Relaxed structures: SrRh6GeAs3

In SrRh6GeAs3, one As atom in 9 was replaced by P, Sn or Sb. All runs used one cell of 33 atoms, in which the atoms and the lattice relaxed.

SrRh6GeAs3 (P-6m2), relaxed in HSE06:
{"group": "P-6m2", "cell": {"a": 7.21, "c": 3.789}, "sites": [["As", "3k", 0.1923, 0.3846, 0.5], ["Ge", "1e", "2/3", "1/3", 0], ["Rh", "3j", 0.0707, 0.5353, 0], ["Rh", "3k", 0.4034, 0.2017, 0.5], ["Sr", "1a", 0, 0, 0]]}

P substituting for As in SrRh6GeAs3 (P-6m2), 1 in 9, relaxed in r2SCAN:
33
Lattice="3.6206 -6.2498 3.8203 3.6027 6.24 3.8212 -7.2228 0.0107 3.8203" pbc="T T T"
Sr 3.617 -6.247 3.82
Rh -1.425 -3.337 3.82
Rh 1.423 -3.344 3.82
Ge -3.606 -2.077 3.82
Sr -0.014 0.008 3.825
Rh 2.182 2.886 3.834
Ge -0.01 4.156 3.827
Rh -3.579 0.46 3.865
Rh -2.182 2.865 3.872
As -1.528 -5.044 5.736
As 1.54 -5.049 5.735
Rh -3.606 -3.708 5.731
Rh 3.618 -3.727 5.727
As 0.003 -2.383 5.734
Rh -5.031 -1.258 5.722
Rh 2.195 -1.267 5.731
Rh 5.037 -1.269 5.734
Rh -2.178 -1.191 5.727
As -5.145 1.205 5.729
P -2.076 1.199 5.731
As 2.066 1.19 5.727
As 5.143 1.192 5.727
Rh -0.057 2.482 5.735
As 3.604 3.846 5.726
As -3.616 3.854 5.733
Rh -1.425 4.987 5.74
Rh 1.409 4.977 5.731
Rh -1.408 -3.332 7.628
Ge -3.604 -2.069 7.635
Sr -0.013 0.009 7.637
Rh 3.608 0.44 7.642
Rh -3.572 0.458 7.59
Rh -2.187 2.87 7.597

P substituting for As in SrRh6GeAs3 (P-6m2), 1 in 9, relaxed in PBEsol:
33
Lattice="3.5934 -6.2036 3.8045 3.5765 6.1947 3.8058 -7.1692 0.0102 3.8045" pbc="T T T"
Sr 3.59 -6.201 3.804
Rh -1.412 -3.314 3.804
Rh 1.412 -3.32 3.805
Ge -3.578 -2.063 3.804
Sr -0.015 0.008 3.809
Rh -3.552 0.457 3.846
Rh 2.168 2.866 3.816
Ge -0.009 4.125 3.811
Rh -2.167 2.845 3.853
As -1.511 -5.005 5.713
As 1.522 -5.009 5.711
Rh -3.578 -3.682 5.708
Rh 3.591 -3.701 5.704
As 0.003 -2.372 5.712
Rh 2.178 -1.256 5.707
Rh 5.001 -1.258 5.711
Rh -4.995 -1.248 5.698
Rh -2.16 -1.182 5.703
As -5.101 1.2 5.706
P -2.069 1.196 5.707
As 2.057 1.185 5.703
As 5.1 1.187 5.704
Rh -0.056 2.463 5.711
As -3.589 3.819 5.709
As 3.58 3.812 5.702
Rh 1.4 4.941 5.707
Rh -1.415 4.951 5.717
Rh -1.397 -3.309 7.599
Ge -3.577 -2.053 7.604
Sr -0.013 0.011 7.606
Rh 3.582 0.439 7.61
Rh -3.547 0.456 7.562
Rh -2.171 2.849 7.569

P substituting for As in SrRh6GeAs3 (P-6m2), 1 in 9, relaxed in HSE06:
33
Lattice="3.6085 -6.2293 3.7792 3.5908 6.2194 3.7797 -7.199 0.0104 3.7792" pbc="T T T"
Sr 3.604 -6.227 3.779
Rh -1.422 -3.325 3.779
Rh 1.42 -3.333 3.777
Ge -3.594 -2.071 3.779
Sr -0.015 0.01 3.785
Rh -3.569 0.458 3.822
Rh -2.174 2.857 3.83
Rh 2.173 2.877 3.795
Ge -0.009 4.142 3.786
As -1.516 -5.023 5.674
As 1.527 -5.026 5.674
Rh -3.595 -3.703 5.668
Rh 3.606 -3.72 5.665
As 0.004 -2.387 5.671
Rh -5.018 -1.252 5.66
Rh 2.183 -1.26 5.669
Rh 5.025 -1.262 5.673
Rh -2.167 -1.188 5.664
As -5.118 1.206 5.666
P -2.08 1.201 5.669
As 2.069 1.19 5.667
As 5.117 1.191 5.664
Rh -0.054 2.471 5.674
As -3.603 3.83 5.672
As 3.593 3.825 5.664
Rh -1.425 4.972 5.678
Rh 1.409 4.965 5.67
Rh -1.404 -3.32 7.543
Rh -3.561 0.455 7.508
Rh -2.181 2.862 7.517
Ge -3.591 -2.062 7.552
Sr -0.016 0.008 7.553
Rh 3.597 0.437 7.562

Sn substituting for As in SrRh6GeAs3 (P-6m2), 1 in 9, relaxed in r2SCAN:
33
Lattice="3.6045 -6.2853 3.859 3.6394 6.3036 3.856 -7.2455 -0.0211 3.859" pbc="T T T"
Sr 0.036 -0.005 3.847
Rh -3.669 0.408 3.777
Rh 2.207 2.949 3.843
Rh -1.423 -3.382 3.859
Rh 1.426 -3.372 3.86
Ge -3.63 -2.109 3.859
Ge 3.615 -2.093 3.863
Sr -7.236 -0.026 3.859
Rh 3.577 0.444 3.943
As -1.562 -5.099 5.773
As 1.532 -5.084 5.782
Rh -3.641 -3.78 5.79
Rh 3.613 -3.734 5.788
As -0.012 -2.418 5.767
Rh -2.213 -1.375 5.791
Rh -5.041 -1.277 5.808
Rh 2.194 -1.268 5.787
Rh 5.039 -1.264 5.786
As -5.156 1.185 5.785
Sn -2.143 1.235 5.787
As 2.087 1.217 5.806
As 5.167 1.213 5.792
Rh 0.083 2.601 5.783
As -3.606 3.87 5.789
As 3.633 3.9 5.801
Rh -1.417 5.001 5.766
Rh 1.451 5.041 5.784
Rh 1.402 -3.322 7.631
Rh -1.452 -3.388 7.731
Ge 3.618 -2.087 7.71
Sr 0.021 -0.032 7.727
Rh 3.632 0.448 7.714
Rh -2.189 2.97 7.797

Sn substituting for As in SrRh6GeAs3 (P-6m2), 1 in 9, relaxed in PBEsol:
33
Lattice="3.5817 -6.2416 3.8392 3.6139 6.2594 3.8379 -7.1963 -0.019 3.8392" pbc="T T T"
Rh -1.411 -3.359 3.839
Rh 1.415 -3.35 3.841
Ge -3.607 -2.091 3.839
Ge 3.589 -2.079 3.844
Sr -7.19 -0.023 3.839
Sr 0.04 -0.008 3.825
Rh -3.647 0.411 3.762
Rh 2.193 2.928 3.826
Rh 3.547 0.442 3.916
As -1.545 -5.057 5.744
As -0.009 -2.407 5.74
Rh -1.408 4.972 5.74
As 1.518 -5.043 5.756
Rh -3.618 -3.753 5.759
Rh 3.589 -3.709 5.762
Rh -2.196 -1.369 5.761
Rh -5.011 -1.268 5.777
Rh 2.178 -1.258 5.758
Rh 5.006 -1.255 5.755
As -5.117 1.183 5.756
Sn -2.113 1.219 5.758
As 2.08 1.211 5.777
As 5.126 1.206 5.76
Rh 0.087 2.585 5.755
As -3.584 3.839 5.76
As 3.606 3.865 5.772
Rh 1.441 5.008 5.758
Rh 1.39 -3.295 7.6
Rh -1.44 -3.364 7.691
Ge 3.595 -2.07 7.673
Sr 0.026 -0.032 7.691
Rh 3.608 0.448 7.675
Rh -2.18 2.952 7.754

Sn substituting for As in SrRh6GeAs3 (P-6m2), 1 in 9, relaxed in HSE06:
33
Lattice="3.5913 -6.2602 3.8237 3.6249 6.2786 3.8221 -7.2172 -0.0199 3.8237" pbc="T T T"
Rh -3.652 0.406 3.738
Rh -1.418 -3.368 3.824
Rh 1.423 -3.358 3.826
Ge -3.615 -2.099 3.824
Ge 3.6 -2.082 3.828
Sr -7.208 -0.025 3.824
Sr 0.039 -0.007 3.813
Rh 2.197 2.939 3.804
Rh 3.563 0.442 3.912
As -1.547 -5.074 5.72
As 1.514 -5.059 5.728
Rh -3.626 -3.769 5.739
Rh 3.595 -3.724 5.737
As -0.013 -2.423 5.715
Rh -2.196 -1.368 5.74
Rh 2.18 -1.26 5.735
Rh 5.022 -1.253 5.733
As -5.134 1.19 5.734
Sn -2.137 1.233 5.735
As 5.138 1.217 5.742
Rh 0.086 2.584 5.73
As -3.598 3.85 5.736
As 3.619 3.875 5.75
Rh -1.417 4.98 5.714
Rh 1.45 5.023 5.731
Rh -5.023 -1.264 5.755
As 2.091 1.221 5.755
Rh 1.397 -3.308 7.558
Ge 3.603 -2.078 7.641
Rh 3.619 0.445 7.643
Rh -1.448 -3.374 7.665
Sr 0.024 -0.031 7.657
Rh -2.178 2.958 7.732

Sb substituting for As in SrRh6GeAs3 (P-6m2), 1 in 9, relaxed in r2SCAN:
33
Lattice="3.621 -6.291 3.8519 3.6367 6.2989 3.85 -7.2586 -0.0096 3.8519" pbc="T T T"
Sr 0.044 -0.019 3.833
Rh -3.669 0.423 3.789
Rh 2.205 2.942 3.833
Rh -1.421 -3.38 3.852
Rh 1.429 -3.373 3.85
Ge -3.631 -2.104 3.852
Ge 3.62 -2.103 3.855
Sr -7.256 -0.011 3.852
Rh 3.588 0.441 3.915
As -1.556 -5.092 5.77
As 1.543 -5.091 5.77
Rh -3.637 -3.767 5.778
Rh 3.618 -3.74 5.78
As -0.003 -2.417 5.763
Rh -2.207 -1.355 5.781
Rh -5.055 -1.274 5.788
Rh 2.2 -1.271 5.777
Rh 5.046 -1.265 5.773
As -5.191 1.198 5.773
Sb -2.118 1.222 5.777
As 2.091 1.209 5.79
As 5.179 1.207 5.784
Rh 0.069 2.587 5.773
As -3.634 3.895 5.78
As 3.631 3.892 5.784
Rh -1.425 5.013 5.765
Rh 1.442 5.031 5.776
Rh 1.411 -3.33 7.639
Rh -1.447 -3.382 7.72
Ge 3.63 -2.086 7.699
Sr 0.038 -0.03 7.721
Rh 3.634 0.447 7.703
Rh -2.201 2.964 7.765

Sb substituting for As in SrRh6GeAs3 (P-6m2), 1 in 9, relaxed in PBEsol:
33
Lattice="3.5963 -6.2452 3.8345 3.6099 6.2526 3.8336 -7.2066 -0.0081 3.8345" pbc="T T T"
Rh -1.409 -3.355 3.834
Rh 1.418 -3.349 3.834
Ge -3.606 -2.087 3.834
Ge 3.594 -2.088 3.838
Sr -7.205 -0.009 3.834
Sr 0.045 -0.02 3.815
Rh -3.645 0.424 3.774
Rh 2.19 2.92 3.818
Rh 3.559 0.439 3.893
As -1.539 -5.049 5.743
As 1.528 -5.049 5.746
As -0.001 -2.406 5.738
Rh 5.012 -1.256 5.746
As -5.148 1.193 5.748
Rh 0.072 2.57 5.748
Rh -1.416 4.979 5.741
Rh -3.612 -3.74 5.75
Rh 3.593 -3.714 5.756
Rh -5.021 -1.264 5.762
Rh -2.19 -1.348 5.755
Rh 2.183 -1.261 5.751
Sb -2.096 1.209 5.751
As 2.083 1.204 5.765
As 5.136 1.2 5.756
As -3.608 3.861 5.755
As 3.603 3.856 5.759
Rh 1.432 4.997 5.752
Rh 1.399 -3.302 7.61
Rh -1.434 -3.357 7.684
Ge 3.605 -2.07 7.665
Sr 0.039 -0.03 7.687
Rh 3.609 0.445 7.669
Rh -2.19 2.944 7.728

Sb substituting for As in SrRh6GeAs3 (P-6m2), 1 in 9, relaxed in HSE06:
33
Lattice="3.6076 -6.2694 3.8108 3.6251 6.2789 3.8099 -7.2333 -0.0104 3.8108" pbc="T T T"
Rh -3.656 0.418 3.749
Rh -1.417 -3.368 3.811
Rh 1.425 -3.359 3.812
Ge -3.619 -2.097 3.811
Ge 3.607 -2.095 3.815
Sr -7.23 -0.012 3.811
Sr 0.044 -0.022 3.793
Rh 2.197 2.934 3.789
Rh 3.575 0.438 3.874
As -1.541 -5.07 5.708
As 1.527 -5.07 5.709
Rh -3.624 -3.758 5.717
Rh 3.604 -3.732 5.72
As -0.005 -2.42 5.704
Rh -5.042 -1.266 5.728
Rh -2.194 -1.347 5.721
Rh 2.187 -1.263 5.716
Rh 5.033 -1.256 5.711
As -5.166 1.199 5.714
Sb -2.112 1.219 5.716
As 2.093 1.213 5.728
As 5.153 1.211 5.723
Rh 0.069 2.573 5.711
As -3.622 3.874 5.718
As 3.619 3.869 5.723
Rh -1.425 4.999 5.704
Rh 1.442 5.016 5.715
Rh -1.443 -3.371 7.642
Rh 1.407 -3.316 7.557
Ge 3.617 -2.077 7.617
Sr 0.04 -0.028 7.639
Rh 3.621 0.445 7.62
Rh -2.191 2.956 7.683
